Relaxed structures: GaAs0.9375Sb0.0625/Ge on GaAs0.875Sb0.125(110)

Each layer is strained to the substrate's lattice, and an alloy is one quasirandom cell.

Bulk GaAs0.9375Sb0.0625, strained in its (110) plane (GaAs0.9375Sb0.0625), relaxed in r2SCAN+rVV10:
{"group": "Pmm2", "cell": {"a": 8.013, "b": 8.072, "c": 11.416}, "sites": [["As", "1a", 0, 0, 0.3755], ["As", "1a", 0, 0, 0.8752], ["As", "1b", 0, 0.5, 0.3752], ["As", "1b", 0, 0.5, 0.8748], ["As", "1c", 0.5, 0, 0.3751], ["As", "1c", 0.5, 0, 0.8755], ["As", "1d", 0.5, 0.5, 0.3752], ["As", "4i", 0.2479, 0.248, 0.1275], ["As", "4i", 0.2481, 0.248, 0.623], ["Ga", "2e", 0.2478, 0, 0.2519], ["Ga", "2e", 0.2495, 0, 0.7499], ["Ga", "2f", 0.2394, 0.5, 0.743], ["Ga", "2f", 0.25, 0.5, 0.25], ["Ga", "2g", 0, 0.2483, 0.4978], ["Ga", "2g", 0, 0.2496, 0.9996], ["Ga", "2h", 0.5, 0.2392, 0.0066], ["Ga", "2h", 0.5, 0.25, 0.4994], ["Sb", "1d", 0.5, 0.5, 0.8755]]}

Bulk Ge, strained in its (110) plane (Ge), relaxed in r2SCAN+rVV10:
{"group": "Imma", "cell": {"a": 3.979, "b": 4.036, "c": 5.708}, "sites": [["Ge", "4e", 0, 0.25, 0.1241]]}

A superlattice of the two layers (30 As, 32 Ga, 64 Ge and 2 Sb atoms), relaxed in r2SCAN:
128
Lattice="8.0723 0 0 0 11.416 0 0 0 31.9436" pbc="T T T"
As 2.018 4.249 0.992
As 6.054 4.245 1.031
Ga 0.006 5.673 0.966
Ga 4.03 5.673 0.966
As 6.054 9.945 0.997
As 2.018 9.954 1.034
Ga 0.001 11.39 0.991
Ga 4.035 11.39 0.991
Ga 6.054 8.392 2.894
As 0.019 1.389 3.007
As 4.017 1.389 3.007
Ga 2.018 2.812 2.98
Ga 6.054 2.779 3.016
As 0.02 7.032 3.004
As 4.016 7.032 3.004
Ga 2.018 8.482 3.009
Ga 0.089 0.011 5.019
Ga 3.947 0.011 5.019
As 2.018 4.221 5.001
As 6.054 4.22 5.009
Ga 0 5.636 5.021
Ga 4.036 5.636 5.021
As 2.018 9.93 5.006
Sb 6.054 9.93 4.976
As 0.016 1.392 7.035
As 4.02 1.392 7.035
Ga 2.018 2.812 7.019
Ga 6.054 2.789 7.009
As 0.015 7.051 7.031
As 4.021 7.051 7.031
Ga 2.018 8.496 7.011
Ga 6.054 8.423 7.076
As 2.018 4.224 9.004
As 6.054 4.22 9.005
Ga 0.012 5.621 9.015
Ga 4.024 5.621 9.015
As 2.018 9.928 9.004
As 6.054 9.924 9
Ga 0.003 11.347 9.015
Ga 4.033 11.347 9.015
Ga 6.054 8.422 10.923
As 0.015 1.39 11
As 4.021 1.39 11
Ga 2.018 2.81 10.987
Ga 6.054 2.788 11.001
As 0.015 7.052 11.002
As 4.021 7.052 11.002
Ga 2.018 8.496 10.997
As 2.018 4.214 12.999
As 6.054 4.213 12.994
Ga 0 5.627 13.01
Ga 4.036 5.627 13.01
As 2.018 9.921 12.998
Sb 6.054 9.918 13.025
Ga 0.089 11.415 13.013
Ga 3.947 11.415 13.013
As 0.019 1.428 15.008
As 4.017 1.428 15.008
Ga 6.054 2.842 15.033
As 0.017 7.073 15.015
As 4.02 7.073 15.015
Ga 2.018 8.545 15.043
Ga 2.018 2.873 15.064
Ga 6.054 8.451 15.158
Ge 0 0.02 17.035
Ge 4.036 0.02 17.035
Ge 2.018 4.313 17.02
Ge 6.054 4.31 16.987
Ge 2.018 10.022 16.984
Ge 6.054 10.014 17.019
Ge 0.006 5.716 17.063
Ge 4.03 5.716 17.063
Ge 4.039 1.503 18.999
Ge 8.069 1.503 18.999
Ge 2.018 2.914 19.022
Ge 6.054 2.925 19.01
Ge 4.039 7.225 19.006
Ge 8.07 7.225 19.006
Ge 2.018 8.64 19.011
Ge 6.054 8.647 19.043
Ge -0.001 0.06 20.993
Ge 4.037 0.06 20.993
Ge 2.018 4.347 21.01
Ge 6.054 4.35 21.006
Ge 0.001 5.768 20.989
Ge 4.035 5.768 20.989
Ge 2.018 10.059 21.009
Ge 6.054 10.061 21.031
Ge 0.001 1.496 22.985
Ge 4.035 1.496 22.985
Ge 2.018 2.914 23.001
Ge 6.054 2.913 22.998
Ge 0 7.2 22.985
Ge 4.036 7.2 22.985
Ge 2.018 8.619 22.999
Ge 6.054 8.618 23.008
Ge 0 0.058 24.976
Ge 4.036 0.058 24.976
Ge 2.018 4.348 24.99
Ge 6.054 4.348 24.991
Ge 0.001 5.765 24.976
Ge 4.035 5.765 24.976
Ge 2.018 10.056 24.991
Ge 6.054 10.056 24.991
Ge 0.001 1.497 26.965
Ge 4.035 1.497 26.965
Ge 2.018 2.915 26.983
Ge 6.054 2.915 26.987
Ge 0 7.202 26.965
Ge 4.036 7.202 26.965
Ge 2.018 8.621 26.987
Ge 6.054 8.619 26.977
Ge 4.037 0.073 28.959
Ge 8.071 0.073 28.959
Ge 2.018 4.361 28.971
Ge 6.054 4.364 28.978
Ge 0.001 5.782 28.962
Ge 4.035 5.782 28.962
Ge 2.018 10.073 28.975
Ge 6.054 10.074 28.953
Ge 2.018 2.855 30.916
Ge 6.054 2.868 30.933
Ge 2.018 8.579 30.931
Ge 6.054 8.586 30.898
Ge 4.039 1.449 30.987
Ge 8.069 1.449 30.987
Ge 4.04 7.168 30.982
Ge 8.069 7.168 30.982
